Relaxed surfaces of SbAs3O6 (P212121)

Miller indices refer to the conventional cell with roughly a = 4.7 Å, b = 12.6 Å, c = 10.4 Å. A slab's termination, or an adsorbate's site, needn't be the most stable one. Unless it was free, the lattice is the bulk crystal's, which may come from another functional.

A (101) slab (36 As, 72 O and 12 Sb atoms), relaxed in r2SCAN+rVV10:
120
Lattice="11.4854 0 0 0 12.5114 0 0 0 28.5643" pbc="T T F"
As 3.265 10.468 7.226
O 3.211 12.213 7.447
As 5.901 1.216 8.126
As 10.752 5.164 8.124
O 4.378 2.197 8.263
O 4.635 9.952 8.32
O 1.934 10.092 8.349
O 9.563 6.394 8.603
As 1.491 8.316 8.585
O 11.247 8.655 8.617
O 8.599 8.769 8.941
O 0.668 5.871 8.962
Sb 3.236 0.813 9.096
O 6.995 2.067 9.196
Sb 8.125 10.736 9.274
O 5.131 0.124 9.407
O 10.745 3.934 9.477
As 9.937 7.868 9.611
O 2.322 3.677 9.881
As 3.85 4.579 9.956
As 4.737 10.293 10.056
O 6.472 9.991 10.244
O 2.981 6.138 10.336
As 10.29 1.688 10.432
O 1.791 8.414 10.387
Sb 0.736 4.669 10.644
O 9.566 10.501 10.625
O 7.888 12.453 10.648
O 4.531 8.465 10.668
As 7.226 1.521 10.939
O 8.813 2.418 11.108
Sb 6.468 7.613 11.102
As 3.011 7.585 11.38
O 0.034 2.556 11.48
As 1.164 11.027 11.509
O 4.247 3.993 11.63
O 10.403 0.378 11.726
O 6.909 4.294 11.747
O 5.156 6.397 11.993
O 1.55 0.147 12.128
As 8.573 4.896 12.093
As 9.617 11.308 12.186
O 2.426 10.215 12.531
As 3.703 1.451 12.557
O 11.272 10.661 12.615
As 5.45 4.778 12.709
O 7.755 6.476 12.706
O 6.738 8.727 12.784
O 9.374 8.673 13.095
Sb 0.479 1.493 13.175
As 10.999 7.904 13.249
O 2.354 2.242 13.395
O 10.315 6.269 13.457
O 3.85 12.364 13.454
O 5.038 2.105 13.575
Sb 6.021 11.166 13.638
O 8.88 4.095 13.657
As 7.936 7.911 13.842
As 2.863 10.973 14.099
O 0.342 3.857 14.219
O 4.424 10.113 14.345
As 1.903 4.718 14.466
As 8.315 1.655 14.722
Sb 10.23 4.91 14.927
O 7.371 10.351 14.907
O 11.213 8.361 14.99
O 5.936 0.013 15.108
O 0.916 6.109 15.11
O 2.412 8.498 15.169
As 5.252 1.648 15.316
Sb 4.287 7.748 15.389
O 6.877 2.417 15.469
O 9.513 2.471 15.78
O 8.496 0.22 15.858
O 4.979 4.405 15.949
As 10.801 11.034 15.855
O 2.34 3.959 16.034
As 1.063 7.707 16.008
As 6.635 5.053 16.379
O 3.216 6.402 16.436
As 7.679 11.152 16.471
O 11.095 0.141 16.571
O 5.849 6.633 16.838
O 9.342 10.55 16.817
O 0.519 10.249 16.934
As 3.602 4.772 17.055
O 4.732 8.812 17.084
As 1.755 1.329 17.184
Sb 9.783 1.357 17.462
O 7.438 8.673 17.456
As 9.025 7.777 17.626
O 0.235 2.209 17.897
O 6.685 4.245 17.939
O 8.363 6.198 17.917
Sb 4.03 10.925 17.92
As 5.962 7.944 18.132
O 2.975 2.158 18.177
O 1.785 12.393 18.228
O 9.78 3.735 18.32
As 0.029 4.037 18.508
As 0.916 10.835 18.609
O 2.444 9.932 18.683
As 6.315 1.612 18.953
O 5.507 10.189 19.088
O 11.12 6.38 19.157
Sb 8.126 4.48 19.29
O 9.256 8.323 19.369
Sb 1.53 7.068 19.468
O 7.652 2.513 19.623
O 4.098 12.127 19.602
O 5.005 2.4 19.948
O 6.688 0.138 19.961
As 3.275 2.06 19.979
O 0.131 3.697 20.245
O 2.832 3.836 20.215
O 0.388 8.453 20.301
As 10.35 7.472 20.438
As 5.499 11.42 20.44
O 1.555 5.958 21.118
As 1.501 4.212 21.339
